Relaxed surfaces of TaCSc (P-3m1)

Miller indices refer to the conventional cell with roughly a = 3.2 Å, c = 10.2 Å. A slab's termination, or an adsorbate's site, needn't be the most stable one. Unless it was free, the lattice is the bulk crystal's, which may come from another functional.

A (0001) slab (4 C, 4 Sc and 4 Ta atoms), relaxed in r2SCAN:
12
Lattice="3.1851 0 0 -1.5926 2.7584 0 0 0 32.879" pbc="T T F"
Sc 0 1.839 7.463
C 0 0 8.753
Ta 1.593 0.919 9.958
Ta 0 1.839 12.404
C 0 0 13.591
Sc 1.593 0.919 14.912
Sc 0 1.839 17.967
C 0 0 19.288
Ta 1.593 0.919 20.475
Ta 0 1.839 22.921
C 0 0 24.126
Sc 1.593 0.919 25.416
